Relaxed structures from a DFT study of the etch step (*O)3SiF + HF(g) + H2O(g) → (*O)2SiF2 + *OH + H2O(g) (HF breaking the Si-O back bond, with H2O as the proton's relay; biaxially strained by +4%) on α-cristobalite SiO2(101) with 4.9 single silanols per nm²

They can include metastable forms and reference structures, such as a clean host or a free molecule. Learned potentials proposed many of the starting structures, and made any amorphous part.

A slab (FH15O63Si32), relaxed in r2SCAN+rVV10 with the first 40 atoms held:
111
Lattice="13.371 0 0 -2.1345 13.1995 0 0 0 20" pbc="T T F"
H 7.363 2.926 6
H 3.487 6.226 6
H -0.39 9.526 6
H 9.105 12.826 6
H 1.799 0.191 6.474
H 11.294 3.491 6.474
H 7.417 6.791 6.474
H 3.541 10.091 6.474
O 6.095 1.146 7.332
O 2.218 4.446 7.332
O 11.713 7.746 7.332
O 7.837 11.046 7.332
Si 6.853 2.644 7.355
Si 2.976 5.944 7.355
Si -0.9 9.243 7.355
Si 8.595 12.543 7.355
Si 2.344 0.306 7.843
O 9.637 0.539 7.774
Si 11.839 3.606 7.843
O 5.761 3.838 7.774
Si 7.962 6.906 7.843
O 1.884 7.138 7.774
Si 4.086 10.206 7.843
O 11.379 10.438 7.774
O 0 2.928 7.898
O 9.494 6.228 7.898
O 5.618 9.528 7.898
O 1.742 12.828 7.898
Si 5.441 0.018 8.345
O 2.478 1.913 8.29
Si 1.565 3.317 8.345
O 11.973 5.213 8.29
Si 11.059 6.617 8.345
O 8.097 8.513 8.29
Si 7.183 9.917 8.345
O 4.22 11.813 8.29
O 8.118 2.68 8.414
O 4.241 5.98 8.414
O 0.365 9.28 8.414
O 9.86 12.58 8.414
Si 9.468 1.819 8.774
O 10.784 2.783 8.766
Si 5.591 5.118 8.78
O 6.908 6.082 8.766
Si 1.713 8.419 8.777
O 3.031 9.381 8.768
Si 11.207 11.718 8.776
O -0.845 12.68 8.767
O 5.478 0.602 9.845
O 1.603 3.916 9.837
O 11.101 7.213 9.838
O 7.207 10.509 9.841
O 9.314 1.269 10.282
O 5.434 4.572 10.289
O 1.538 7.88 10.286
O 11.029 11.17 10.281
Si 4.939 0.373 11.35
Si 1.065 3.676 11.34
Si 10.554 6.984 11.339
O 0.182 2.32 11.358
O 9.648 5.645 11.356
O 5.796 8.93 11.399
Si 6.689 10.277 11.353
O 1.903 12.23 11.38
Si 9.793 1.562 11.797
O 4.06 1.655 11.775
Si 5.899 4.847 11.813
O 0.17 4.947 11.768
Si 2.018 8.133 11.807
O 9.68 8.269 11.761
Si 11.519 11.438 11.796
O 5.798 11.555 11.782
O 11.308 1.068 12.022
O 7.42 4.362 12.034
O 3.538 7.642 11.996
O -0.329 10.944 11.973
O 9.731 3.135 12.133
O 5.835 6.417 12.163
O 1.959 9.701 12.191
O -1.903 13.01 12.151
O 6.206 0.266 12.35
O 2.327 3.578 12.342
O 11.812 6.866 12.346
O 7.96 10.188 12.338
Si 12.872 1.235 12.358
Si 8.984 4.549 12.357
Si 5.091 7.835 12.373
Si 1.223 11.127 12.358
O 8.797 0.709 12.746
Si 5.489 12.808 12.742
Si 3.72 2.884 12.772
O 4.916 3.975 12.758
Si -0.163 6.174 12.769
O 1.036 7.263 12.755
Si 9.348 9.488 12.772
O 10.55 10.575 12.761
O 13.024 1.737 13.896
O 9.149 5.039 13.897
O 5.165 8.322 13.917
O 1.378 11.657 13.888
F 5.351 12.287 14.225
H 0.516 1.635 14.306
O 3.44 2.348 14.28
H 10.012 4.924 14.302
O -0.434 5.645 14.281
H 6.028 8.45 14.318
O 9.074 8.946 14.276
H 1.886 11.115 14.495
H 4.084 1.762 14.68
H 0.243 5.115 14.704
H 9.721 8.364 14.679

A slab (FH15O63Si32), relaxed in r2SCAN+rVV10 with the first 40 atoms held:
111
Lattice="13.371 0 0 -2.1345 13.1995 0 0 0 25" pbc="T T F"
H 7.363 2.926 6
H 3.487 6.226 6
H -0.39 9.526 6
H 9.105 12.826 6
H 1.799 0.191 6.474
H 11.294 3.491 6.474
H 7.417 6.791 6.474
H 3.541 10.091 6.474
O 6.095 1.146 7.332
O 2.218 4.446 7.332
O 11.713 7.746 7.332
O 7.837 11.046 7.332
Si 6.853 2.644 7.355
Si 2.976 5.944 7.355
Si -0.9 9.243 7.355
Si 8.595 12.543 7.355
Si 2.344 0.306 7.843
O 9.637 0.539 7.774
Si 11.839 3.606 7.843
O 5.761 3.838 7.774
Si 7.962 6.906 7.843
O 1.884 7.138 7.774
Si 4.086 10.206 7.843
O 11.379 10.438 7.774
O 0 2.928 7.898
O 9.494 6.228 7.898
O 5.618 9.528 7.898
O 1.742 12.828 7.898
Si 5.441 0.018 8.345
O 2.478 1.913 8.29
Si 1.565 3.317 8.345
O 11.973 5.213 8.29
Si 11.059 6.617 8.345
O 8.097 8.513 8.29
Si 7.183 9.917 8.345
O 4.22 11.813 8.29
O 8.118 2.68 8.414
O 4.241 5.98 8.414
O 0.365 9.28 8.414
O 9.86 12.58 8.414
Si 9.468 1.819 8.774
O 10.784 2.783 8.767
Si 5.591 5.118 8.78
O 6.908 6.081 8.766
Si 1.713 8.419 8.777
O 3.031 9.381 8.768
Si 11.208 11.718 8.776
O -0.845 12.68 8.767
O 5.478 0.601 9.845
O 1.603 3.916 9.837
O 11.101 7.213 9.838
O 7.208 10.509 9.842
O 9.315 1.269 10.282
O 5.432 4.572 10.289
O 1.538 7.88 10.286
O 11.03 11.169 10.281
Si 1.067 3.675 11.34
Si 10.556 6.983 11.34
Si 4.941 0.372 11.35
O 0.184 2.319 11.357
O 9.649 5.643 11.356
O 5.797 8.928 11.398
Si 6.691 10.274 11.353
O 1.903 12.23 11.381
Si 9.795 1.562 11.797
O 4.063 1.655 11.776
Si 5.9 4.846 11.813
O 0.172 4.946 11.77
Si 2.018 8.133 11.807
O 9.683 8.268 11.763
Si -1.851 11.437 11.796
O 5.8 11.553 11.784
O 11.31 1.068 12.022
O 7.421 4.36 12.03
O 3.539 7.641 11.995
O -0.328 10.94 11.972
O 9.732 3.134 12.135
O 5.836 6.416 12.165
O 1.96 9.7 12.192
O -1.901 13.009 12.151
O 6.209 0.263 12.349
O 2.329 3.577 12.342
O 11.814 6.863 12.346
O 7.961 10.184 12.339
Si 12.875 1.234 12.358
Si 8.984 4.548 12.356
Si 5.092 7.834 12.373
Si 1.224 11.126 12.358
O 8.8 0.707 12.746
Si 5.491 12.806 12.743
Si 3.723 2.883 12.773
O 4.918 3.974 12.759
Si -0.161 6.173 12.77
O 1.038 7.263 12.755
Si 9.35 9.487 12.774
O 10.552 10.574 12.761
O 13.026 1.735 13.896
O 9.144 5.038 13.896
O 5.163 8.323 13.916
O 1.382 11.659 13.887
F 5.353 12.286 14.226
H 0.52 1.641 14.304
O 3.442 2.345 14.28
H 10.005 4.92 14.306
O -0.43 5.645 14.283
H 6.026 8.453 14.318
O 9.078 8.946 14.278
H 1.854 11.098 14.504
H 4.081 1.75 14.676
H 0.247 5.114 14.706
H 9.73 8.374 14.685

A slab (F2H18O64Si32), relaxed in r2SCAN+rVV10 with the first 40 atoms held:
116
Lattice="13.371 0 0 -2.1345 13.1995 0 0 0 25" pbc="T T F"
H 7.363 2.926 6
H 3.487 6.226 6
H -0.39 9.526 6
H 9.105 12.826 6
H 1.799 0.191 6.474
H 11.294 3.491 6.474
H 7.417 6.791 6.474
H 3.541 10.091 6.474
O 6.095 1.146 7.332
O 2.218 4.446 7.332
O 11.713 7.746 7.332
O 7.837 11.046 7.332
Si 6.853 2.644 7.355
Si 2.976 5.944 7.355
Si -0.9 9.243 7.355
Si 8.595 12.543 7.355
Si 2.344 0.306 7.843
O 9.637 0.539 7.774
Si 11.839 3.606 7.843
O 5.761 3.838 7.774
Si 7.962 6.906 7.843
O 1.884 7.138 7.774
Si 4.086 10.206 7.843
O 11.379 10.438 7.774
O 0 2.928 7.898
O 9.494 6.228 7.898
O 5.618 9.528 7.898
O 1.742 12.828 7.898
Si 5.441 0.018 8.345
O 2.478 1.913 8.29
Si 1.565 3.317 8.345
O 11.973 5.213 8.29
Si 11.059 6.617 8.345
O 8.097 8.513 8.29
Si 7.183 9.917 8.345
O 4.22 11.813 8.29
O 8.118 2.68 8.414
O 4.241 5.98 8.414
O 0.365 9.28 8.414
O 9.86 12.58 8.414
Si 9.468 1.822 8.78
O 10.786 2.782 8.765
Si 5.587 5.115 8.774
O 6.904 6.081 8.768
Si 1.711 8.418 8.776
O 3.032 9.379 8.768
Si 11.209 11.72 8.77
O -0.843 12.68 8.766
O 5.492 0.605 9.842
O 1.61 3.933 9.829
O 11.111 7.204 9.84
O 7.214 10.462 9.865
O 9.321 1.304 10.302
O 5.405 4.529 10.263
O 1.519 7.885 10.283
O 11.035 11.182 10.278
O 0.202 2.328 11.332
Si 1.078 3.688 11.333
Si 10.579 6.968 11.346
Si 4.974 0.385 11.355
O 9.639 5.656 11.37
Si 6.712 10.28 11.392
O 1.951 12.234 11.396
O 5.76 8.984 11.509
Si 9.813 1.606 11.815
O 4.089 1.66 11.778
Si 5.897 4.815 11.773
O 0.168 4.946 11.766
Si 2.016 8.132 11.798
O 9.725 8.276 11.758
Si -1.817 11.47 11.778
O 5.879 11.6 11.796
O 3.539 7.633 11.941
O -0.301 10.955 11.943
O 11.325 1.09 12.019
O 7.416 4.317 11.963
O 5.849 6.399 12.069
O -1.88 13.035 12.144
O 9.757 3.173 12.175
O 1.964 9.698 12.196
O 6.249 0.284 12.345
Si 12.891 1.262 12.35
O 2.343 3.577 12.325
Si 8.959 4.566 12.371
O 11.832 6.845 12.353
Si 5.084 7.787 12.367
O 7.987 10.154 12.384
Si 1.249 11.136 12.353
Si 9.414 9.504 12.749
O 10.588 10.608 12.749
O 8.825 0.755 12.775
Si 3.729 2.886 12.774
O 4.922 3.983 12.76
Si -0.131 6.165 12.79
O 1.048 7.271 12.761
Si 5.531 12.842 12.756
O 13.035 1.782 13.88
O 9.128 5.061 13.899
O 1.428 11.704 13.865
O 5.231 8.098 13.957
F 5.392 12.303 14.233
H 0.548 1.857 14.251
O 3.442 2.341 14.274
O -0.218 5.665 14.325
O 9.28 8.956 14.291
H 8.389 5.486 14.363
H 5.581 7.327 14.43
H 12.496 5.001 14.543
H 10.023 8.438 14.615
H 1.381 11.085 14.595
H 4.064 1.724 14.665
F 7.027 6.364 15.208
H 7.959 8.955 15.422
H 7.158 7.289 15.601
H 6.427 9.031 15.561
O 7.212 8.649 15.979

A slab (F2H18O64Si32), relaxed in r2SCAN+rVV10 with the first 40 atoms held:
116
Lattice="13.371 0 0 -2.1345 13.1995 0 0 0 25" pbc="T T F"
H 7.363 2.926 6
H 3.487 6.226 6
H -0.39 9.526 6
H 9.105 12.826 6
H 1.799 0.191 6.474
H 11.294 3.491 6.474
H 7.417 6.791 6.474
H 3.541 10.091 6.474
O 6.095 1.146 7.332
O 2.218 4.446 7.332
O 11.713 7.746 7.332
O 7.837 11.046 7.332
Si 6.853 2.644 7.355
Si 2.976 5.944 7.355
Si -0.9 9.243 7.355
Si 8.595 12.543 7.355
Si 2.344 0.306 7.843
O 9.637 0.539 7.774
Si 11.839 3.606 7.843
O 5.761 3.838 7.774
Si 7.962 6.906 7.843
O 1.884 7.138 7.774
Si 4.086 10.206 7.843
O 11.379 10.438 7.774
O 0 2.928 7.898
O 9.494 6.228 7.898
O 5.618 9.528 7.898
O 1.742 12.828 7.898
Si 5.441 0.018 8.345
O 2.478 1.913 8.29
Si 1.565 3.317 8.345
O 11.973 5.213 8.29
Si 11.059 6.617 8.345
O 8.097 8.513 8.29
Si 7.183 9.917 8.345
O 4.22 11.813 8.29
O 8.118 2.68 8.414
O 4.241 5.98 8.414
O 0.365 9.28 8.414
O 9.86 12.58 8.414
Si 9.466 1.82 8.772
O 10.784 2.781 8.768
Si 5.59 5.118 8.779
O 6.907 6.083 8.767
Si 1.713 8.418 8.78
O 3.032 9.38 8.768
Si 11.207 11.719 8.774
O -0.844 12.679 8.768
O 5.49 0.593 9.849
O 1.617 3.905 9.839
O 11.087 7.218 9.84
O 7.222 10.508 9.84
O 9.286 1.273 10.278
O 5.433 4.572 10.288
O 1.54 7.882 10.291
O 11.024 11.174 10.279
Si 6.724 10.224 11.347
Si 4.984 0.334 11.362
O 0.274 2.268 11.386
Si 1.138 3.633 11.358
O 9.768 5.561 11.38
Si 10.62 6.934 11.361
O 5.864 8.86 11.372
O 2.003 12.157 11.395
Si 9.843 1.507 11.775
O 4.077 1.582 11.812
Si 5.955 4.8 11.8
O 0.225 4.883 11.809
Si 2.059 8.103 11.806
Si -1.811 11.417 11.782
O 5.811 11.472 11.813
O 11.361 0.991 11.883
O 7.49 4.327 11.94
O 3.592 7.624 11.932
O 9.699 8.165 11.864
O -0.286 10.915 11.898
O 9.782 3.062 12.189
O 5.883 6.361 12.205
O 1.996 9.662 12.225
O -1.874 12.967 12.2
O 6.274 0.236 12.341
O 2.425 3.548 12.323
O 11.916 6.865 12.315
O 8.013 10.152 12.316
Si 12.897 1.203 12.351
Si 9.036 4.486 12.355
Si 5.137 7.783 12.353
Si 1.247 11.086 12.355
O 8.888 0.614 12.736
O 10.62 10.512 12.743
Si 5.542 12.763 12.729
Si 3.802 2.84 12.801
O 5.018 3.902 12.757
Si -0.094 6.13 12.785
O 1.12 7.202 12.765
Si 9.397 9.462 12.769
O 13.022 1.777 13.855
O 9.113 4.994 13.895
O 5.219 8.313 13.886
O 1.252 11.613 13.891
F 5.421 12.246 14.231
O 3.692 2.365 14.343
O -0.392 5.616 14.295
O 9.097 9.064 14.331
H 9.937 4.852 14.367
H 5.942 7.995 14.43
H 2.035 11.468 14.426
H 12.504 1.289 14.52
H 3.003 1.735 14.565
H 0.103 4.859 14.616
H 9.786 8.61 14.821
H 8.309 10.608 15.126
H 7.059 11.539 15.115
F 11.365 0.325 15.4
H 8.743 12.671 15.403
O 7.941 11.43 15.492

A slab (F2H18O64Si32), relaxed in r2SCAN+rVV10 with the first 40 atoms held:
116
Lattice="13.371 0 0 -2.1345 13.1995 0 0 0 25" pbc="T T F"
H 7.363 2.926 6
H 3.487 6.226 6
H -0.39 9.526 6
H 9.105 12.826 6
H 1.799 0.191 6.474
H 11.294 3.491 6.474
H 7.417 6.791 6.474
H 3.541 10.091 6.474
O 6.095 1.146 7.332
O 2.218 4.446 7.332
O 11.713 7.746 7.332
O 7.837 11.046 7.332
Si 6.853 2.644 7.355
Si 2.976 5.944 7.355
Si -0.9 9.243 7.355
Si 8.595 12.543 7.355
Si 2.344 0.306 7.843
O 9.637 0.539 7.774
Si 11.839 3.606 7.843
O 5.761 3.838 7.774
Si 7.962 6.906 7.843
O 1.884 7.138 7.774
Si 4.086 10.206 7.843
O 11.379 10.438 7.774
O 0 2.928 7.898
O 9.494 6.228 7.898
O 5.618 9.528 7.898
O 1.742 12.828 7.898
Si 5.441 0.018 8.345
O 2.478 1.913 8.29
Si 1.565 3.317 8.345
O 11.973 5.213 8.29
Si 11.059 6.617 8.345
O 8.097 8.513 8.29
Si 7.183 9.917 8.345
O 4.22 11.813 8.29
O 8.118 2.68 8.414
O 4.241 5.98 8.414
O 0.365 9.28 8.414
O 9.86 12.58 8.414
Si 9.468 1.818 8.776
O 10.782 2.784 8.767
Si 5.588 5.119 8.77
O 6.909 6.079 8.769
Si 1.714 8.419 8.779
O 3.032 9.381 8.766
Si 11.207 11.717 8.778
O -0.844 12.679 8.766
O 5.484 0.604 9.842
O 1.613 3.912 9.839
O 11.085 7.202 9.842
O 7.224 10.511 9.838
O 9.313 1.273 10.288
O 5.411 4.571 10.278
O 1.552 7.887 10.292
O 11.027 11.172 10.282
Si 1.078 3.691 11.347
Si 6.702 10.299 11.349
Si 4.952 0.405 11.354
O 0.165 2.356 11.369
O 9.657 5.685 11.449
Si 10.574 7.021 11.362
O 5.762 8.982 11.394
O 1.907 12.27 11.418
Si 9.799 1.57 11.8
O 4.114 1.718 11.759
Si 5.89 4.867 11.784
O 0.213 4.986 11.763
Si 2.025 8.17 11.812
O 9.701 8.311 11.76
Si -1.849 11.453 11.795
O 5.834 11.596 11.761
O 11.313 1.082 12.024
O 7.405 4.353 11.997
O 3.548 7.677 12.018
O -0.334 10.933 11.964
O 9.73 3.15 12.121
O 5.859 6.442 12.129
O -1.884 13.032 12.125
O 1.978 9.745 12.166
O 6.217 0.265 12.35
O 11.849 6.9 12.336
O 7.956 10.174 12.347
Si 12.881 1.247 12.36
O 2.333 3.566 12.354
Si 8.962 4.544 12.352
Si 5.112 7.853 12.36
Si 1.206 11.155 12.371
Si 5.503 12.826 12.746
O 8.803 0.735 12.768
Si 3.74 2.906 12.797
O 4.911 4.048 12.78
Si -0.134 6.202 12.775
O 1.056 7.302 12.771
Si 9.368 9.515 12.795
O 10.544 10.622 12.772
O 13.038 1.729 13.902
O 8.996 4.955 13.938
O 5.387 8.22 13.921
O 1.242 11.628 13.92
F 5.362 12.234 14.203
O 3.535 2.366 14.3
H 9.846 5.142 14.348
O -0.414 5.65 14.273
H 4.982 9.006 14.294
O 9.258 8.976 14.315
H 2.041 12.006 14.29
H 0.482 1.506 14.358
H 8.411 8.626 14.599
H 4.344 2.041 14.74
H 0.221 5.047 14.666
H 6 4.511 14.764
H 7.533 4.374 14.909
F 6.008 1.734 15.129
H 6.362 2.651 15.22
O 6.684 4.09 15.299

A slab (F2H18O64Si32), relaxed in r2SCAN+rVV10 with the first 40 atoms held:
116
Lattice="13.371 0 0 -2.1345 13.1995 0 0 0 25" pbc="T T F"
H 7.363 2.926 6
H 3.487 6.226 6
H -0.39 9.526 6
H 9.105 12.826 6
H 1.799 0.191 6.474
H 11.294 3.491 6.474
H 7.417 6.791 6.474
H 3.541 10.091 6.474
O 6.095 1.146 7.332
O 2.218 4.446 7.332
O 11.713 7.746 7.332
O 7.837 11.046 7.332
Si 6.853 2.644 7.355
Si 2.976 5.944 7.355
Si -0.9 9.243 7.355
Si 8.595 12.543 7.355
Si 2.344 0.306 7.843
O 9.637 0.539 7.774
Si 11.839 3.606 7.843
O 5.761 3.838 7.774
Si 7.962 6.906 7.843
O 1.884 7.138 7.774
Si 4.086 10.206 7.843
O 11.379 10.438 7.774
O 0 2.928 7.898
O 9.494 6.228 7.898
O 5.618 9.528 7.898
O 1.742 12.828 7.898
Si 5.441 0.018 8.345
O 2.478 1.913 8.29
Si 1.565 3.317 8.345
O 11.973 5.213 8.29
Si 11.059 6.617 8.345
O 8.097 8.513 8.29
Si 7.183 9.917 8.345
O 4.22 11.813 8.29
O 8.118 2.68 8.414
O 4.241 5.98 8.414
O 0.365 9.28 8.414
O 9.86 12.58 8.414
Si 9.468 1.818 8.769
O 10.78 2.787 8.768
Si 5.59 5.118 8.777
O 6.907 6.082 8.766
Si 1.714 8.418 8.779
O 3.031 9.383 8.766
Si 11.209 11.718 8.778
O -0.846 12.683 8.764
O 5.483 0.604 9.84
O 1.605 3.916 9.839
O 11.08 7.21 9.84
O 7.197 10.523 9.837
O 9.33 1.249 10.279
O 5.449 4.564 10.287
O 1.567 7.875 10.293
O 11.06 11.172 10.29
Si 4.858 0.448 11.32
O 0.001 2.432 11.286
Si 0.982 3.722 11.316
Si 10.49 7.074 11.335
Si 6.62 10.347 11.335
O 9.516 5.777 11.398
O 5.656 9.048 11.363
O 1.77 12.345 11.365
O 4.019 1.779 11.655
O 0.152 5.048 11.705
O 9.656 8.399 11.693
O 5.771 11.672 11.722
Si 9.438 1.85 11.77
O 8.722 3.294 11.808
Si 5.529 5.125 11.801
Si 1.666 8.427 11.812
Si 11.172 11.741 11.801
O 4.849 6.586 11.856
O 0.959 9.874 11.893
O 10.452 13.185 11.875
Si 12.502 1.533 12.322
O 10.954 1.998 12.281
Si 8.609 4.819 12.326
O 7.062 5.252 12.295
Si 4.75 8.123 12.337
O 3.202 8.575 12.286
O -0.662 11.921 12.251
O 6.085 0.294 12.367
O 2.171 3.504 12.385
O 11.716 6.883 12.36
O 7.853 10.203 12.355
Si 0.871 11.416 12.353
Si 5.384 12.863 12.724
O 8.642 0.835 12.762
Si 3.63 2.903 12.76
O 4.737 4.089 12.751
Si -0.238 6.217 12.756
O 0.912 7.357 12.76
Si 9.277 9.553 12.77
O 10.427 10.688 12.769
O 13 1.794 13.844
O 5.358 8.33 13.831
O 9.083 4.902 13.891
O 1.418 11.498 13.874
H 0.554 1.652 14.062
H 9.989 5.154 14.095
O 3.496 2.237 14.219
O -0.49 5.607 14.236
F 5.312 12.314 14.197
O 9.183 8.942 14.262
H 1.454 12.345 14.324
H 8.339 1.926 14.536
H 0.132 4.973 14.597
H 4.768 8.241 14.581
H 8.31 8.699 14.579
H 4.279 2.269 14.807
H 8.364 3.446 14.846
O 8.019 2.591 15.16
H 6.59 2.459 15.487
F 5.649 2.331 15.745

A slab (FH15O63Si32), relaxed in r2SCAN+rVV10 with the first 40 atoms held:
111
Lattice="13.371 0 0 -2.1345 13.1995 0 0 0 25" pbc="T T F"
H 7.363 2.926 6
H 3.487 6.226 6
H -0.39 9.526 6
H 9.105 12.826 6
H 1.799 0.191 6.474
H 11.294 3.491 6.474
H 7.417 6.791 6.474
H 3.541 10.091 6.474
O 6.095 1.146 7.332
O 2.218 4.446 7.332
O 11.713 7.746 7.332
O 7.837 11.046 7.332
Si 6.853 2.644 7.355
Si 2.976 5.944 7.355
Si -0.9 9.243 7.355
Si 8.595 12.543 7.355
Si 2.344 0.306 7.843
O 9.637 0.539 7.774
Si 11.839 3.606 7.843
O 5.761 3.838 7.774
Si 7.962 6.906 7.843
O 1.884 7.138 7.774
Si 4.086 10.206 7.843
O 11.379 10.438 7.774
O 0 2.928 7.898
O 9.494 6.228 7.898
O 5.618 9.528 7.898
O 1.742 12.828 7.898
Si 5.441 0.018 8.345
O 2.478 1.913 8.29
Si 1.565 3.317 8.345
O 11.973 5.213 8.29
Si 11.059 6.617 8.345
O 8.097 8.513 8.29
Si 7.183 9.917 8.345
O 4.22 11.813 8.29
O 8.118 2.68 8.414
O 4.241 5.98 8.414
O 0.365 9.28 8.414
O 9.86 12.58 8.414
Si 9.469 1.82 8.775
O 10.784 2.784 8.766
Si 5.591 5.118 8.78
O 6.908 6.081 8.766
Si 1.713 8.419 8.777
O 3.032 9.381 8.768
Si 11.207 11.717 8.776
O -0.845 12.678 8.768
O 5.478 0.598 9.845
O 1.604 3.915 9.838
O 11.106 7.217 9.836
O 7.206 10.508 9.842
O 9.319 1.276 10.286
O 5.433 4.572 10.29
O 1.537 7.884 10.288
O 11.02 11.165 10.279
Si 1.068 3.667 11.34
O 9.649 5.63 11.328
Si 10.554 6.971 11.331
Si 4.944 0.371 11.352
O 0.199 2.302 11.353
O 5.801 8.928 11.405
Si 6.692 10.275 11.355
O 1.906 12.229 11.386
Si 9.796 1.563 11.803
O 4.063 1.652 11.773
Si 5.895 4.848 11.815
O 0.162 4.929 11.772
Si 2.01 8.133 11.811
O 9.669 8.246 11.761
Si 11.511 11.422 11.795
O 5.8 11.552 11.786
O 11.313 1.076 12.031
O 7.418 4.369 12.036
O 3.533 7.651 12
O -0.337 10.923 11.96
O 9.725 3.133 12.153
O 5.823 6.417 12.168
O 1.936 9.696 12.211
O -1.911 12.993 12.157
O 6.213 0.267 12.349
O 2.331 3.578 12.342
Si 8.984 4.554 12.349
O 11.805 6.848 12.344
O 7.967 10.189 12.335
Si 12.881 1.226 12.36
Si 5.086 7.838 12.379
Si 1.212 11.13 12.354
O 8.804 0.703 12.748
Si 5.492 12.804 12.747
Si 3.722 2.878 12.772
O 4.917 3.97 12.76
Si -0.168 6.16 12.769
O 1.031 7.249 12.75
Si 9.344 9.468 12.771
O 10.548 10.553 12.76
O 13.05 1.732 13.895
O 9.166 5.083 13.877
O 5.159 8.324 13.923
O 1.393 11.714 13.862
F 5.362 12.288 14.23
H 0.552 1.645 14.287
O 3.442 2.332 14.277
H 10.012 4.908 14.298
O -0.439 5.636 14.283
H 6.021 8.482 14.317
O 9.078 8.912 14.272
H 4.047 1.682 14.64
H 9.57 8.142 14.563
H 1.405 11.092 14.59
H 0.234 5.098 14.704

A slab (F2H16O63Si32), relaxed in r2SCAN+rVV10 with the first 40 atoms held:
113
Lattice="13.371 0 0 -2.1345 13.1995 0 0 0 25" pbc="T T F"
H 7.363 2.926 6
H 3.487 6.226 6
H -0.39 9.526 6
H 9.105 12.826 6
H 1.799 0.191 6.474
H 11.294 3.491 6.474
H 7.417 6.791 6.474
H 3.541 10.091 6.474
O 6.095 1.146 7.332
O 2.218 4.446 7.332
O 11.713 7.746 7.332
O 7.837 11.046 7.332
Si 6.853 2.644 7.355
Si 2.976 5.944 7.355
Si -0.9 9.243 7.355
Si 8.595 12.543 7.355
Si 2.344 0.306 7.843
O 9.637 0.539 7.774
Si 11.839 3.606 7.843
O 5.761 3.838 7.774
Si 7.962 6.906 7.843
O 1.884 7.138 7.774
Si 4.086 10.206 7.843
O 11.379 10.438 7.774
O 0 2.928 7.898
O 9.494 6.228 7.898
O 5.618 9.528 7.898
O 1.742 12.828 7.898
Si 5.441 0.018 8.345
O 2.478 1.913 8.29
Si 1.565 3.317 8.345
O 11.973 5.213 8.29
Si 11.059 6.617 8.345
O 8.097 8.513 8.29
Si 7.183 9.917 8.345
O 4.22 11.813 8.29
O 8.118 2.68 8.414
O 4.241 5.98 8.414
O 0.365 9.28 8.414
O 9.86 12.58 8.414
Si 9.467 1.817 8.779
O 10.784 2.781 8.764
Si 5.592 5.12 8.778
O 6.91 6.078 8.765
Si 1.713 8.419 8.775
O 3.032 9.38 8.768
Si 11.208 11.718 8.776
O -0.844 12.68 8.768
O 5.459 0.615 9.84
O 1.604 3.91 9.84
O 11.118 7.216 9.834
O 7.197 10.506 9.843
O 9.323 1.276 10.295
O 5.431 4.584 10.292
O 1.535 7.881 10.285
O 11.038 11.172 10.284
Si 4.86 0.429 11.323
O 0.091 2.375 11.347
Si 1.016 3.701 11.328
Si 10.555 7.064 11.335
O 5.986 8.652 11.282
Si 6.668 10.13 11.322
O 9.551 5.8 11.39
O 1.95 12.217 11.411
O 3.831 1.634 11.643
O 0.135 4.993 11.714
O 9.751 8.402 11.709
Si 9.784 1.679 11.787
Si 5.881 4.762 11.832
Si 2.021 8.142 11.802
O 5.571 11.243 11.755
Si 11.505 11.489 11.797
O 9.832 3.281 11.964
O 7.421 4.317 12.027
O 3.56 7.695 11.96
O -0.347 10.989 12.012
O 11.25 1.099 12.115
O -1.925 13.07 12.101
O 1.907 9.698 12.206
Si 8.981 4.606 12.326
O 5.736 6.282 12.333
Si 5.123 7.77 12.341
O 7.919 10.173 12.347
O 6.089 0.524 12.365
Si 12.833 1.275 12.366
O 2.25 3.594 12.373
O 11.804 6.908 12.353
Si 1.217 11.144 12.376
H 5.218 11.141 12.646
Si 3.631 2.828 12.724
O 4.916 3.807 12.708
Si -0.172 6.195 12.75
O 8.705 1.044 12.814
O 1.057 7.252 12.754
Si 9.346 9.554 12.766
O 10.509 10.684 12.786
Si 7.277 0.676 13.411
O 5.218 8.451 13.815
O 13.056 1.758 13.902
O 9.138 4.987 13.896
O 1.441 11.714 13.882
O 3.411 2.254 14.227
H 6.076 8.467 14.25
F 5.262 12.534 14.236
H 0.567 1.651 14.269
H 10.018 4.925 14.277
O -0.441 5.633 14.251
O 9.107 8.952 14.255
F 6.844 1.776 14.459
H 0.221 5.061 14.644
H 1.286 11.128 14.623
H 4.196 2.006 14.721
H 9.812 8.446 14.663
